Relaxed crystal structures

Cu2ZnI4 (I-42m), relaxed in r2SCAN:
{"group": "I-42m", "cell": {"a": 6.071, "c": 11.915}, "sites": [["Zn", "2a", 0, 0, 0], ["Cu", "4d", 0, 0.5, 0.25], ["I", "8i", 0.2528, 0.2528, 0.125]]}

CuI (P63mc), relaxed in r2SCAN:
{"group": "P6_3mc", "cell": {"a": 4.246, "c": 7}, "sites": [["Cu", "2b", "1/3", "2/3", 0], ["I", "2b", "1/3", "2/3", 0.3719]]}

CuI (P42/m), relaxed in r2SCAN:
{"group": "P4_2/m", "cell": {"a": 7.721, "c": 4.083}, "sites": [["Cu", "4j", 0.0907, 0.1365, 0], ["I", "4j", 0.2078, 0.71, 0]]}
